Relaxed structures: Pbcn MgTe2O5(110) on I-42d CuInSe2(101)

1 cell of MgTe2O5(110) on 2 of CuInSe2(101), with [001] along [010]; the film is strained by +1.3% and −2.6% in the plane and +0.8% along its normal. The learned potential PET-MAD placed the film on the substrate, for up to three pairs of terminations. DFT then relaxed up to 6 Å on each side of the interface, with the rest of the substrate held and the rest of the film rigid, and the same atoms of each slab alone.

The interface (20 Cu, 20 In, 16 Mg, 80 O, 40 Se and 32 Te atoms), relaxed in r2SCAN+rVV10:
208
Lattice="5.7861 0 0 0 12.9748 0 0 0 64" pbc="T T F"
Se 1.609 2.059 7.007
Se 4.502 8.546 7.007
Cu 0.001 0.68 7.781
Cu 2.894 7.167 7.781
Cu 0.295 3.376 8.375
Cu 3.188 9.863 8.375
Se 1.304 5.729 8.555
Se 4.197 12.217 8.555
In 2.775 1.387 9.199
In 5.669 7.874 9.199
Se 4.431 3.284 10.013
Se 1.538 9.772 10.013
In 2.871 5.309 10.603
In 5.764 11.796 10.603
Se 1.455 0.802 11.405
Se 4.348 7.289 11.405
Cu 0 2.654 11.897
Cu 2.893 9.141 11.897
Se 1.272 4.598 12.544
Se 4.165 11.085 12.544
Cu 2.893 0.055 13.191
Cu 0 6.542 13.191
Se 4.34 1.922 13.682
Se 1.446 8.409 13.682
In 2.893 3.944 14.486
In 0 10.431 14.486
Se 4.514 5.888 15.134
Se 1.621 12.376 15.134
In 0 1.345 15.781
In 2.893 7.833 15.781
Se 1.446 3.368 16.585
Se 4.34 9.855 16.585
Cu 0 5.234 17.076
Cu 2.893 11.721 17.076
Se 4.165 0.691 17.723
Se 1.272 7.178 17.723
Cu 2.893 2.635 18.37
Cu 0 9.123 18.37
Se 4.34 4.502 18.861
Se 1.446 10.989 18.861
In 0 0.037 19.665
In 2.893 6.524 19.665
Se 1.621 1.981 20.312
Se 4.514 8.469 20.312
In 0 3.926 20.96
In 2.893 10.413 20.96
Se 1.446 5.948 21.764
Se 4.34 12.435 21.764
Cu 2.893 1.327 22.255
Cu 0 7.814 22.255
Se 4.165 3.271 22.902
Se 1.272 9.759 22.902
Cu 2.893 5.216 23.549
Cu 0 11.703 23.549
Se 1.446 0.595 24.04
Se 4.34 7.082 24.04
In 0 2.617 24.844
In 2.893 9.104 24.844
Se 1.621 4.561 25.491
Se 4.514 11.049 25.491
In 2.893 0.018 26.139
In 0 6.506 26.139
Se 4.301 2.058 26.921
Se 1.477 8.511 26.954
Cu 2.893 3.959 27.45
Cu 0.04 10.383 27.403
Se 4.195 5.857 28.101
Se 1.309 12.331 28.1
Cu 5.773 1.291 28.64
Cu 2.865 7.738 28.782
Se 1.355 3.193 29.135
Se 4.354 9.643 29.176
In 3.104 11.775 29.933
In 5.71 5.15 30.154
Se 4.615 0.76 30.686
Se 1.554 7.152 30.751
In 0.286 9.385 31.084
In 2.781 2.512 31.166
Se 3.856 4.731 31.916
Se 1.832 11.186 32.059
O 1.292 2.068 32.821
O 5.257 8.574 32.941
O 0.887 4.877 33.055
O 4.896 11.361 33.077
Mg 5.784 0.231 33.173
Mg 0.492 6.8 33.324
Te 1.679 3.533 34.01
Te 4.384 9.887 34.023
O 4.291 1.139 34.164
O 2.007 7.567 34.309
O 0.696 12.839 35.096
O 5.492 6.378 35.19
O 0.333 3.449 35.426
O 5.709 10.031 35.464
Te 4.573 4.832 35.712
Te 1.568 11.305 35.703
Te 4.503 0.969 35.976
Te 1.69 7.454 36.108
O 3.134 2.368 36.325
O 3.024 8.883 36.428
O 3.413 12.43 36.379
O 2.742 5.928 36.49
O 4.925 4.921 37.541
O 1.264 11.454 37.538
Te 1.667 2.125 37.635
Te 4.544 8.637 37.653
O 2.001 3.757 38.456
Mg 3.138 5.456 38.534
O 4.215 10.263 38.486
Mg 3.083 11.96 38.506
O 2.71 1.022 38.74
O 3.519 7.508 38.745
O 5.599 2.451 39.065
O 0.625 8.939 39.065
Mg 0.219 4.487 39.271
Mg 0.218 10.975 39.271
O 1.369 6.156 39.417
O 4.854 12.642 39.419
Te 4.543 1.354 40.166
O 4.247 5.021 40.203
Te 1.677 7.84 40.17
O 1.978 11.51 40.201
O 0.677 4.049 41.323
O 5.55 10.528 41.321
O 0.181 1.086 41.54
O 0.251 7.571 41.54
Te 1.615 2.477 41.784
Te 4.603 8.966 41.785
Te 4.51 5.116 42.032
Te 1.716 11.605 42.03
O 3.154 0.016 42.272
O 3.071 6.504 42.272
O 3.568 3.547 42.492
O 2.659 10.036 42.491
O 1.355 2.568 43.614
Te 1.651 6.235 43.648
O 4.867 9.055 43.615
Te 4.574 12.719 43.651
O 4.264 1.432 44.397
O 1.959 7.92 44.398
Mg 3.116 3.1 44.545
Mg 3.108 9.587 44.547
O 2.71 5.138 44.748
O 3.519 11.624 44.753
O 0.625 0.081 45.073
O 5.599 6.567 45.073
Mg 0.218 2.117 45.279
Mg 0.219 8.604 45.28
O 4.854 3.784 45.427
O 1.369 10.273 45.426
O 1.978 2.652 46.209
Te 4.543 5.471 46.175
O 4.247 9.137 46.211
Te 1.677 11.957 46.178
O 5.55 1.67 47.329
O 0.677 8.166 47.331
O 0.181 5.202 47.549
O 0.251 11.688 47.548
Te 4.603 0.108 47.793
Te 1.615 6.594 47.792
Te 1.716 2.747 48.039
Te 4.51 9.233 48.041
O 3.154 4.132 48.281
O 3.071 10.621 48.28
O 2.659 1.178 48.499
O 3.568 7.664 48.5
O 4.867 0.197 49.623
O 1.355 6.685 49.622
Te 4.574 3.861 49.659
Te 1.651 10.351 49.657
O 4.264 5.548 50.405
O 1.959 12.037 50.407
Mg 3.108 0.729 50.556
Mg 3.116 7.217 50.553
O 3.519 2.766 50.762
O 2.71 9.255 50.757
O 0.625 4.197 51.082
O 5.599 10.684 51.081
Mg 0.218 6.234 51.288
Mg 0.219 12.721 51.288
O 1.325 1.46 51.367
O 4.899 7.948 51.367
Te 1.671 3.087 52.207
Te 4.548 9.575 52.204
O 4.222 0.341 52.257
O 2.002 6.831 52.258
O 5.615 5.8 53.264
O 0.612 12.291 53.265
O 0.227 2.884 53.569
O 0.201 9.373 53.574
Te 4.625 4.281 53.8
Te 1.593 10.764 53.798
Te 4.596 0.389 54.085
Te 1.627 6.876 54.086
O 2.933 1.593 54.447
O 3.297 8.071 54.45
O 2.451 5.255 54.56
O 3.767 11.747 54.562
O 4.899 4.475 55.61
O 1.322 10.957 55.609
Te 1.974 1.542 56.164
Te 4.244 8.025 56.172
Mg 3.139 4.867 56.406
Mg 3.08 11.354 56.405
O 2.562 3.107 56.937
O 3.655 9.593 56.938
O 3.05 0.254 56.979
O 3.16 6.742 56.983

The strained slab of Pbcn MgTe2O5(110) alone (16 Mg, 80 O and 32 Te atoms), relaxed in r2SCAN+rVV10:
128
Lattice="5.7861 0 0 0 12.9748 0 0 0 38.4" pbc="T T F"
O 0.339 4.984 7.142
O 0.124 11.471 7.142
O 0.763 2.148 7.196
O 5.487 8.635 7.194
Mg 0.183 0.377 7.707
Mg 0.282 6.864 7.708
Te 1.383 3.692 7.963
Te 4.867 10.178 7.963
O 4.221 0.786 8.525
O 2.028 7.273 8.527
O 5.345 6.461 9.541
O 0.903 12.947 9.541
O 0.425 3.66 9.665
O 0.041 10.146 9.663
Te 4.538 4.852 10.029
Te 1.712 11.338 10.028
Te 4.484 0.959 10.329
Te 1.765 7.445 10.332
O 3.116 2.355 10.55
O 3.132 8.842 10.555
O 2.75 5.926 10.849
O 3.502 12.412 10.846
O 4.92 4.899 11.848
O 1.331 11.387 11.847
Te 1.677 2.161 11.912
Te 4.575 8.647 11.914
O 2.027 3.779 12.749
O 4.223 10.266 12.749
Mg 3.148 5.48 12.846
Mg 3.104 11.967 12.844
O 2.724 1.052 13.024
O 3.533 7.538 13.03
O 5.612 2.481 13.349
O 0.638 8.969 13.35
Mg 0.232 4.518 13.556
Mg 0.231 11.006 13.556
O 1.383 6.187 13.702
O 4.867 12.673 13.703
Te 4.556 1.385 14.451
O 4.26 5.051 14.487
Te 1.69 7.871 14.455
O 1.991 11.541 14.485
O 0.691 4.08 15.607
O 5.564 10.559 15.605
O 0.195 1.116 15.825
O 0.264 7.602 15.824
Te 1.628 2.508 16.068
Te 4.616 8.997 16.07
Te 4.523 5.147 16.317
Te 1.73 11.636 16.315
O 3.168 0.046 16.557
O 3.085 6.535 16.557
O 3.581 3.578 16.776
O 2.673 10.066 16.775
O 1.368 2.599 17.898
Te 1.664 6.265 17.933
O 4.881 9.086 17.9
Te 4.588 12.75 17.935
O 4.277 1.462 18.681
O 1.973 7.951 18.683
Mg 3.13 3.131 18.829
Mg 3.122 9.617 18.832
O 2.724 5.169 19.033
O 3.533 11.655 19.038
O 0.638 0.111 19.358
O 5.612 6.598 19.358
Mg 0.231 2.148 19.564
Mg 0.232 8.635 19.564
O 4.867 3.815 19.712
O 1.383 10.304 19.71
O 1.991 2.683 20.494
Te 4.556 5.501 20.459
O 4.26 9.168 20.496
Te 1.69 11.988 20.463
O 5.564 1.701 21.614
O 0.691 8.197 21.616
O 0.195 5.233 21.833
O 0.264 11.719 21.832
Te 4.616 0.139 22.078
Te 1.628 6.625 22.076
Te 1.73 2.777 22.323
Te 4.523 9.263 22.325
O 3.168 4.163 22.565
O 3.085 10.652 22.565
O 2.673 1.208 22.784
O 3.581 7.695 22.785
O 4.881 0.228 23.908
Te 4.588 3.892 23.943
O 1.368 6.715 23.907
Te 1.664 10.382 23.941
O 4.277 5.579 24.689
O 1.973 12.067 24.691
Mg 3.122 0.759 24.84
Mg 3.13 7.248 24.838
O 3.533 2.797 25.046
O 2.724 9.286 25.041
O 0.638 4.228 25.366
O 5.612 10.715 25.366
Mg 0.231 6.264 25.572
Mg 0.232 12.751 25.573
O 1.338 1.491 25.652
O 4.912 7.978 25.651
O 4.235 0.372 26.542
Te 1.685 3.118 26.492
O 2.015 6.862 26.543
Te 4.561 9.606 26.488
O 5.628 5.831 27.549
O 0.626 12.322 27.549
O 0.24 2.914 27.854
O 0.214 9.404 27.859
Te 4.639 4.311 28.085
Te 1.607 10.795 28.083
Te 4.609 0.42 28.369
Te 1.641 6.907 28.37
O 2.947 1.623 28.731
O 3.311 8.101 28.735
O 2.464 5.286 28.845
O 3.78 11.778 28.846
O 4.913 4.506 29.895
O 1.335 10.988 29.894
Te 1.988 1.572 30.449
Te 4.257 8.055 30.457
Mg 3.152 4.898 30.691
Mg 3.094 11.385 30.689
O 2.575 3.137 31.222
O 3.669 9.624 31.223
O 3.064 0.285 31.263
O 3.174 6.772 31.267

The interface (20 Cu, 20 In, 16 Mg, 80 O, 40 Se and 32 Te atoms), relaxed in r2SCAN+rVV10:
208
Lattice="5.7861 0 0 0 12.9748 0 0 0 64" pbc="T T F"
Se 1.385 5.8 6.624
Se 4.278 12.288 6.624
Se 4.601 3.359 7.793
Se 1.708 9.846 7.793
In 3.33 1.174 8
In 0.437 7.661 8
In 2.916 5.156 8.567
In 0.023 11.643 8.567
Se 1.32 0.78 9.528
Se 4.214 7.267 9.528
Cu 5.642 2.715 9.85
Cu 2.749 9.202 9.85
Se 1.292 4.567 10.562
Se 4.185 11.055 10.562
Cu 2.911 0.029 11.191
Cu 0.018 6.517 11.191
Se 4.328 1.921 11.719
Se 1.435 8.408 11.719
In 2.893 3.944 12.513
In 0 10.431 12.513
Se 4.514 5.888 13.161
Se 1.621 12.376 13.161
In 0 1.345 13.808
In 2.893 7.833 13.808
Se 1.446 3.368 14.612
Se 4.34 9.855 14.612
Cu 0 5.234 15.103
Cu 2.893 11.721 15.103
Se 4.165 0.691 15.75
Se 1.272 7.178 15.75
Cu 2.893 2.635 16.398
Cu 0 9.123 16.398
Se 4.34 4.502 16.889
Se 1.446 10.989 16.889
In 0 0.037 17.692
In 2.893 6.524 17.692
Se 1.621 1.981 18.34
Se 4.514 8.469 18.34
In 0 3.926 18.987
In 2.893 10.413 18.987
Se 1.446 5.948 19.791
Se 4.34 12.435 19.791
Cu 2.893 1.327 20.282
Cu 0 7.814 20.282
Se 4.165 3.271 20.929
Se 1.272 9.759 20.929
Cu 2.893 5.216 21.576
Cu 0 11.703 21.576
Se 1.446 0.595 22.067
Se 4.34 7.082 22.067
In 0 2.617 22.871
In 2.893 9.104 22.871
Se 1.621 4.561 23.518
Se 4.514 11.049 23.518
In 2.893 0.018 24.166
In 0 6.506 24.166
Se 4.34 2.041 24.97
Se 1.446 8.528 24.97
Cu 2.893 3.907 25.46
Cu 0 10.395 25.46
Se 4.165 5.851 26.108
Se 1.272 12.339 26.108
Cu 5.785 1.295 26.735
Cu 2.878 7.791 26.768
Se 1.424 3.181 27.205
Se 4.33 9.654 27.244
In 0.023 5.212 28.027
In 2.868 11.647 28.069
Se 4.472 0.673 28.641
Se 1.56 7.197 28.707
In 2.859 2.636 29.298
In 5.643 9.106 29.44
Se 4.36 4.63 30.128
Se 1.333 11.171 30.133
Cu 0.348 0.422 30.246
Cu 3.252 6.735 30.257
Cu 0.082 3.313 31.3
Se 1.792 1.78 31.446
Se 4.238 8.429 31.496
Cu 2.361 9.74 31.698
O 0.131 6.085 33.349
O 1.073 9.756 33.323
O 5.304 3.311 33.364
O 0.214 12.538 33.356
Mg 0.074 8.057 33.701
Mg 0.256 1.525 33.78
Te 4.765 4.897 34.165
Te 1.415 11.395 34.171
O 1.959 2.004 34.664
O 4.224 8.618 34.651
O 0.789 7.648 35.623
O 5.341 1.135 35.654
O 5.75 4.811 35.836
O 0.389 11.231 35.806
Te 1.637 6.066 36.126
Te 4.5 12.521 36.143
Te 1.713 2.143 36.468
Te 4.475 8.662 36.46
O 3.081 3.546 36.669
O 3.103 10.069 36.689
O 2.721 0.612 36.943
O 3.443 7.137 36.903
Te 4.532 3.353 38.016
O 1.286 6.12 37.952
Te 1.649 9.844 38.018
O 4.887 12.575 37.959
O 4.186 4.975 38.848
Mg 3.066 6.677 38.934
O 1.987 11.459 38.866
Mg 3.112 0.181 38.956
O 3.497 2.241 39.136
O 2.688 8.73 39.13
O 0.602 3.672 39.456
O 5.576 10.159 39.455
Mg 0.195 5.709 39.662
Mg 0.196 12.195 39.662
O 1.346 0.89 39.808
O 4.831 7.376 39.809
Te 1.654 2.574 40.561
O 1.955 6.244 40.591
Te 4.52 9.062 40.557
O 4.224 12.729 40.593
O 5.527 5.262 41.712
O 0.655 11.757 41.713
O 0.228 2.305 41.93
O 0.159 8.794 41.931
Te 4.58 3.699 42.176
Te 1.592 10.186 42.174
Te 1.694 6.338 42.421
Te 4.487 12.824 42.423
O 3.049 1.238 42.663
O 3.131 7.724 42.663
O 2.636 4.769 42.881
O 3.545 11.255 42.883
Te 1.628 0.968 44.039
O 4.845 3.788 44.006
Te 4.552 7.453 44.041
O 1.332 10.276 44.005
O 1.937 2.653 44.789
O 4.241 9.14 44.787
Mg 3.085 4.32 44.938
Mg 3.094 10.808 44.935
O 3.497 6.358 45.144
O 2.688 12.847 45.139
O 5.576 1.301 45.464
O 0.602 7.789 45.464
Mg 0.196 3.337 45.67
Mg 0.195 9.825 45.67
O 1.346 5.007 45.816
O 4.831 11.493 45.818
Te 4.52 0.204 46.565
O 4.224 3.871 46.602
Te 1.654 6.691 46.569
O 1.955 10.361 46.6
O 0.655 2.899 47.722
O 5.527 9.379 47.72
O 0.228 6.422 47.938
O 0.159 12.911 47.939
Te 1.592 1.328 48.182
Te 4.58 7.816 48.184
Te 4.487 3.966 48.431
Te 1.694 10.455 48.429
O 3.049 5.354 48.671
O 3.131 11.841 48.671
O 3.545 2.398 48.891
O 2.636 8.886 48.889
O 1.332 1.418 50.013
Te 1.628 5.085 50.047
O 4.845 7.905 50.014
Te 4.552 11.57 50.049
O 4.241 0.282 50.795
O 1.937 6.77 50.797
Mg 3.094 1.95 50.944
Mg 3.085 8.437 50.946
O 2.688 3.989 51.147
O 3.497 10.475 51.152
O 5.576 5.418 51.472
O 0.602 11.906 51.472
Mg 0.195 0.967 51.678
Mg 0.196 7.454 51.679
O 4.876 2.681 51.757
O 1.302 9.168 51.758
O 1.979 1.565 52.649
Te 4.525 4.309 52.594
O 4.199 8.05 52.648
Te 1.648 10.796 52.598
O 5.592 0.534 53.655
O 0.59 7.025 53.655
O 0.178 4.107 53.965
O 0.204 10.592 53.96
Te 1.57 5.498 54.189
Te 4.603 11.989 54.191
Te 1.605 1.61 54.476
Te 4.573 8.097 54.475
O 3.274 2.804 54.841
O 2.911 9.301 54.837
O 3.744 6.481 54.952
O 2.428 12.964 54.951
O 1.299 5.691 56
O 4.877 12.183 56.001
Te 4.221 2.758 56.563
Te 1.951 9.25 56.555
Mg 3.058 6.088 56.795
Mg 3.116 12.576 56.797
O 3.633 4.326 57.329
O 2.539 10.815 57.328
O 3.138 1.475 57.373
O 3.028 7.962 57.369
